Relaxed crystal structures

MgFeCu2 (I-4m2), relaxed in r2SCAN:
{"group": "I-4m2", "cell": {"a": 4.44, "c": 5.407}, "sites": [["Mg", "2a", 0, 0, 0], ["Fe", "2c", 0, 0.5, 0.25], ["Cu", "2b", 0, 0, 0.5], ["Cu", "2d", 0, 0.5, 0.75]]}

MgFeCu2 (P4/nmm), relaxed in r2SCAN:
{"group": "P4/nmm", "origin": 2, "cell": {"a": 2.964, "c": 24.336}, "sites": [["Fe", "2c", 0.25, 0.25, 0.0285], ["Fe", "2c", 0.25, 0.25, 0.9158], ["Cu", "2c", 0.25, 0.25, 0.1408], ["Mg", "2c", 0.25, 0.25, 0.7886], ["Cu", "2c", 0.25, 0.25, 0.2818], ["Cu", "2c", 0.25, 0.25, 0.6659], ["Mg", "2c", 0.25, 0.25, 0.404], ["Cu", "2c", 0.25, 0.25, 0.5262]]}

MgFeCu2 (Cm), relaxed in r2SCAN:
{"group": "Cm", "cell": {"a": 8.465, "b": 5.085, "c": 48.378, "beta": 89.63}, "sites": [["Fe", "2a", 0.5, 0, 0], ["Fe", "4b", 0.2526, 0.2473, -0.0019], ["Mg", "2a", 0.0023, 0, 0.0286], ["Cu", "2a", 0.6741, 0, 0.0408], ["Mg", "2a", 0.3377, 0, 0.051], ["Cu", "2a", 0.8394, 0, 0.0821], ["Cu", "4b", 0.589, 0.2495, 0.082], ["Mg", "2a", 0.3385, 0, 0.1127], ["Cu", "2a", 0.0064, 0, 0.123], ["Mg", "2a", 0.6738, 0, 0.1331], ["Cu", "2a", 0.1737, 0, 0.164], ["Cu", "4b", 0.9235, 0.2499, 0.164], ["Mg", "2a", 0.6731, 0, 0.1949], ["Cu", "2a", 0.341, 0, 0.205], ["Mg", "2a", 0.0086, 0, 0.2152], ["Cu", "2a", 0.5082, 0, 0.246], ["Cu", "4b", 0.2582, 0.2499, 0.246], ["Mg", "2a", 0.0076, 0, 0.277], ["Cu", "2a", 0.6754, 0, 0.2871], ["Mg", "2a", 0.3431, 0, 0.2973], ["Cu", "2a", 0.8425, 0, 0.3282], ["Cu", "4b", 0.5925, 0.2499, 0.3282], ["Mg", "2a", 0.342, 0, 0.3591], ["Cu", "2a", 0.0097, 0, 0.3692], ["Mg", "2a", 0.6774, 0, 0.3794], ["Cu", "2a", 0.1769, 0, 0.4103], ["Cu", "4b", 0.9269, 0.25, 0.4103], ["Mg", "2a", 0.6764, 0, 0.4412], ["Cu", "2a", 0.3441, 0, 0.4513], ["Mg", "2a", 0.0118, 0, 0.4615], ["Cu", "2a", 0.5113, 0, 0.4924], ["Cu", "4b", 0.2613, 0.25, 0.4924], ["Mg", "2a", 0.0108, 0, 0.5233], ["Cu", "2a", 0.6785, 0, 0.5335], ["Mg", "2a", 0.3462, 0, 0.5436], ["Cu", "2a", 0.8457, 0, 0.5745], ["Cu", "4b", 0.5957, 0.2501, 0.5745], ["Mg", "2a", 0.3452, 0, 0.6054], ["Cu", "2a", 0.0129, 0, 0.6156], ["Mg", "2a", 0.6806, 0, 0.6257], ["Cu", "2a", 0.1801, 0, 0.6566], ["Cu", "4b", 0.9302, 0.2501, 0.6566], ["Mg", "2a", 0.6802, 0, 0.6875], ["Cu", "2a", 0.347, 0, 0.6976], ["Mg", "2a", 0.0155, 0, 0.7082], ["Cu", "2a", 0.5166, 0, 0.7382], ["Cu", "4b", 0.2647, 0.2526, 0.7386], ["Mg", "2a", 0.0139, 0, 0.7719], ["Cu", "2a", 0.3493, 0, 0.7805], ["Cu", "2a", 0.6783, 0, 0.7806], ["Fe", "2a", 0.0127, 0, 0.8269], ["Fe", "2a", 0.5126, 0, 0.8245], ["Fe", "4b", 0.2629, 0.2501, 0.8232], ["Fe", "2a", 0.261, 0, 0.8677], ["Fe", "2a", 0.7613, 0, 0.8676], ["Fe", "4b", 0.5111, 0.2484, 0.8693], ["Fe", "2a", 0.0095, 0, 0.9134], ["Fe", "2a", 0.5091, 0, 0.9132], ["Fe", "4b", 0.2594, 0.2502, 0.9117], ["Fe", "2a", 0.2622, 0, 0.9551], ["Fe", "2a", 0.7516, 0, 0.9551], ["Fe", "4b", 0.5065, 0.2581, 0.9585]]}

MgFeCu2 (Cm), relaxed in r2SCAN:
{"group": "Cm", "cell": {"a": 8.481, "b": 5.104, "c": 50.582, "beta": 91.35}, "sites": [["Cu", "2a", 0.5, 0, 0], ["Cu", "4b", 0.2508, 0.2484, -0.0003], ["Mg", "2a", 0.004, 0, 0.024], ["Cu", "2a", 0.6757, 0, 0.0386], ["Mg", "2a", 0.3433, 0, 0.0474], ["Cu", "2a", 0.8507, 0, 0.0772], ["Cu", "4b", 0.5995, 0.2509, 0.0772], ["Mg", "2a", 0.3548, 0, 0.1065], ["Cu", "2a", 0.0243, 0, 0.1164], ["Mg", "2a", 0.694, 0, 0.1259], ["Cu", "2a", 0.1989, 0, 0.1555], ["Cu", "4b", 0.9488, 0.2502, 0.1555], ["Mg", "2a", 0.7037, 0, 0.185], ["Cu", "2a", 0.3732, 0, 0.1947], ["Mg", "2a", 0.0427, 0, 0.2043], ["Cu", "2a", 0.5475, 0, 0.2339], ["Cu", "4b", 0.2974, 0.25, 0.2339], ["Mg", "2a", 0.0522, 0, 0.2634], ["Cu", "2a", 0.7218, 0, 0.2731], ["Mg", "2a", 0.3912, 0, 0.2827], ["Cu", "2a", 0.896, 0, 0.3123], ["Cu", "4b", 0.6459, 0.25, 0.3123], ["Mg", "2a", 0.4007, 0, 0.3418], ["Cu", "2a", 0.0703, 0, 0.3515], ["Mg", "2a", 0.7397, 0, 0.3611], ["Cu", "2a", 0.2445, 0, 0.3907], ["Cu", "4b", 0.9944, 0.2499, 0.3907], ["Mg", "2a", 0.7492, 0, 0.4202], ["Cu", "2a", 0.4188, 0, 0.4299], ["Mg", "2a", 0.0882, 0, 0.4395], ["Cu", "2a", 0.5931, 0, 0.4691], ["Cu", "4b", 0.343, 0.25, 0.4691], ["Mg", "2a", 0.0978, 0, 0.4986], ["Cu", "2a", 0.7674, 0, 0.5083], ["Mg", "2a", 0.4369, 0, 0.5179], ["Cu", "2a", 0.9419, 0, 0.5475], ["Cu", "4b", 0.6918, 0.2501, 0.5474], ["Mg", "2a", 0.4468, 0, 0.5769], ["Cu", "2a", 0.1165, 0, 0.5867], ["Mg", "2a", 0.786, 0, 0.5962], ["Cu", "2a", 0.291, 0, 0.6259], ["Cu", "4b", 1.0409, 0.2502, 0.6259], ["Mg", "2a", 0.796, 0, 0.6552], ["Cu", "2a", 0.4655, 0, 0.6653], ["Mg", "2a", 0.1351, 0, 0.6749], ["Cu", "2a", 0.6427, 0, 0.7042], ["Cu", "4b", 0.3883, 0.2555, 0.7042], ["Mg", "2a", 0.1414, 0, 0.734], ["Cu", "2a", 0.8148, 0, 0.7475], ["Mg", "2a", 0.4796, 0, 0.747], ["Fe", "2a", 0.147, 0, 0.7893], ["Fe", "2a", 0.6493, 0, 0.791], ["Fe", "4b", 0.3968, 0.2512, 0.7907], ["Fe", "2a", 0.4054, 0, 0.8326], ["Fe", "2a", 0.9038, 0, 0.8326], ["Fe", "4b", 0.1546, 0.2485, 0.8324], ["Fe", "2a", 0.1608, 0, 0.8745], ["Fe", "2a", 0.661, 0, 0.8744], ["Fe", "4b", 0.4109, 0.2498, 0.8747], ["Fe", "2a", 0.418, 0, 0.9168], ["Fe", "2a", 0.9177, 0, 0.9167], ["Fe", "4b", 0.1678, 0.2499, 0.9165], ["Fe", "2a", 0.1777, 0, 0.9583], ["Fe", "2a", 0.6767, 0, 0.9581], ["Fe", "4b", 0.4285, 0.2529, 0.959]]}

MgFeCu2 (R3m), relaxed in r2SCAN:
{"group": "R3m", "cell": {"a": 4.867, "c": 24.526}, "sites": [["Mg", "3a", 0, 0, 0], ["Mg", "3a", 0, 0, 0.1428], ["Mg", "3a", 0, 0, 0.854], ["Cu", "3a", 0, 0, 0.4977], ["Cu", "3a", 0, 0, 0.3292], ["Cu", "3a", 0, 0, 0.662], ["Fe", "9b", 0.5016, 0.4984, 0.0803], ["Cu", "9b", 0.4986, 0.5014, 0.9129]]}

MgFeCu2 (P1), relaxed in r2SCAN:
{"group": "P1", "cell": {"a": 4.947, "b": 4.877, "c": 51.879, "alpha": 91.98, "beta": 89.53, "gamma": 120.53}, "sites": [["Cu", "1a", 0.5, 0, 0], ["Cu", "1a", 0.9982, 0.5049, 0.0036], ["Cu", "1a", 0.494, 0.5032, 0.0037], ["Mg", "1a", 0.9936, 0.005, 0.0345], ["Cu", "1a", 0.6583, 0.3336, 0.0417], ["Mg", "1a", 0.3303, 0.6801, 0.0517], ["Cu", "1a", 0.831, 0.6864, 0.0809], ["Cu", "1a", 0.3328, 0.1882, 0.0811], ["Cu", "1a", 0.8319, 0.1887, 0.0811], ["Mg", "1a", 0.3367, 0.7017, 0.11], ["Cu", "1a", 0.0051, 0.0401, 0.1198], ["Mg", "1a", 0.6742, 0.3802, 0.1296], ["Cu", "1a", 0.1783, 0.3929, 0.1586], ["Cu", "1a", 0.6783, 0.8933, 0.1587], ["Cu", "1a", 0.1786, 0.8933, 0.1586], ["Mg", "1a", 0.6829, 0.4072, 0.1877], ["Cu", "1a", 0.3515, 0.7463, 0.1975], ["Mg", "1a", 0.0201, 0.085, 0.2073], ["Cu", "1a", 0.5242, 0.0983, 0.2364], ["Cu", "1a", 0.0241, 0.5983, 0.2363], ["Cu", "1a", 0.5242, 0.5983, 0.2363], ["Mg", "1a", 0.0284, 0.1117, 0.2654], ["Cu", "1a", 0.697, 0.4509, 0.2752], ["Mg", "1a", 0.3653, 0.7891, 0.2849], ["Cu", "1a", 0.8695, 0.8026, 0.314], ["Cu", "1a", 0.3695, 0.3024, 0.314], ["Cu", "1a", 0.8694, 0.3024, 0.314], ["Mg", "1a", 0.3737, 0.8158, 0.3431], ["Cu", "1a", 0.0425, 0.1552, 0.3528], ["Mg", "1a", 0.7107, 0.4934, 0.3626], ["Cu", "1a", 0.2151, 0.5071, 0.3917], ["Cu", "1a", 0.7151, 0.0069, 0.3916], ["Cu", "1a", 0.215, 0.0069, 0.3916], ["Mg", "1a", 0.7193, 0.5205, 0.4207], ["Cu", "1a", 0.3883, 0.86, 0.4305], ["Mg", "1a", 0.0566, 0.1985, 0.4402], ["Cu", "1a", 0.5609, 0.2121, 0.4693], ["Cu", "1a", 0.061, 0.7122, 0.4693], ["Cu", "1a", 0.5608, 0.7121, 0.4693], ["Mg", "1a", 0.0651, 0.2258, 0.4984], ["Cu", "1a", 0.7341, 0.565, 0.5081], ["Mg", "1a", 0.4024, 0.9039, 0.5179], ["Cu", "1a", 0.9061, 0.9168, 0.547], ["Cu", "1a", 0.406, 0.417, 0.5469], ["Cu", "1a", 0.9065, 0.4169, 0.547], ["Mg", "1a", 0.4104, 0.9309, 0.5761], ["Cu", "1a", 0.0789, 0.2693, 0.5859], ["Mg", "1a", 0.7475, 0.6085, 0.5951], ["Cu", "1a", 0.2507, 0.6212, 0.6247], ["Cu", "1a", 0.7494, 0.1222, 0.6249], ["Cu", "1a", 0.2535, 0.123, 0.6249], ["Mg", "1a", 0.7636, 0.6504, 0.6521], ["Cu", "1a", 0.4156, 0.962, 0.6646], ["Mg", "1a", 0.102, 0.3224, 0.6732], ["Cu", "1a", 0.643, 0.3867, 0.6957], ["Cu", "1a", 0.1279, 0.9106, 0.7087], ["Cu", "1a", 0.5963, 0.8523, 0.7077], ["Mg", "1a", 0.0365, 0.3896, 0.7303], ["Cu", "1a", 0.5341, 0.3984, 0.7389], ["Fe", "1a", 0.9722, 0.9033, 0.7577], ["Fe", "1a", 0.4721, 0.9033, 0.7575], ["Fe", "1a", 0.8641, 0.4114, 0.7801], ["Fe", "1a", 0.3596, 0.4123, 0.7814], ["Fe", "1a", 0.7793, 0.9221, 0.8018], ["Fe", "1a", 0.278, 0.9199, 0.8018], ["Fe", "1a", 0.6872, 0.4312, 0.8247], ["Fe", "1a", 0.1862, 0.4307, 0.825], ["Fe", "1a", 0.5995, 0.941, 0.8465], ["Fe", "1a", 0.0988, 0.94, 0.8465], ["Fe", "1a", 0.5066, 0.4496, 0.8687], ["Fe", "1a", 0.0072, 0.4512, 0.8688], ["Fe", "1a", 0.4249, 0.9602, 0.8906], ["Fe", "1a", 0.9225, 0.96, 0.8908], ["Fe", "1a", 0.3355, 0.4703, 0.9136], ["Fe", "1a", 0.8357, 0.4707, 0.9136], ["Fe", "1a", 0.2481, 0.9796, 0.9341], ["Fe", "1a", 0.7486, 0.9805, 0.9353], ["Fe", "1a", 0.2601, 0.5707, 0.9589], ["Fe", "1a", 0.6791, 0.4108, 0.9589], ["Mg", "1a", 0.0059, 0.998, 0.9799]]}

MgFeCu2 (P-1), relaxed in r2SCAN:
{"group": "P-1", "cell": {"a": 4.867, "b": 4.865, "c": 31.539, "alpha": 91.3, "beta": 90.72, "gamma": 119.01}, "sites": [["Mg", "2i", 0.0093, 0.2477, 0.4625], ["Mg", "2i", 0.0298, 0.8054, 0.8274], ["Mg", "2i", 0.3244, 0.4472, 0.7016], ["Mg", "2i", 0.348, 0.4648, 0.7965], ["Mg", "2i", 0.3484, 0.8956, 0.3296], ["Mg", "2i", 0.3555, 0.9141, 0.4238], ["Fe", "2i", 0.0179, 0.2678, 0.0888], ["Fe", "2i", 0.1343, 0.8778, 0.0539], ["Fe", "2i", 0.2074, 0.4574, 0.019], ["Fe", "2i", 0.2948, 0.0432, 0.9798], ["Fe", "2i", 0.3741, 0.6143, 0.9461], ["Fe", "2i", 0.486, 0.233, 0.9033], ["Cu", "2i", 0.0101, 0.2237, 0.3142], ["Cu", "2i", 0.0398, 0.2968, 0.8745], ["Cu", "2i", 0.1434, 0.0931, 0.6219], ["Cu", "2i", 0.1426, 0.5932, 0.6217], ["Cu", "2i", 0.1666, 0.0409, 0.2502], ["Cu", "2i", 0.1667, 0.5426, 0.2503], ["Cu", "2i", 0.2949, 0.4068, 0.5579], ["Cu", "2i", 0.3232, 0.8592, 0.1851], ["Cu", "2i", 0.3348, 0.9591, 0.7498], ["Cu", "2i", 0.3562, 0.4064, 0.3781], ["Cu", "2i", 0.4584, 0.219, 0.1262], ["Cu", "2i", 0.498, 0.7569, 0.5]]}
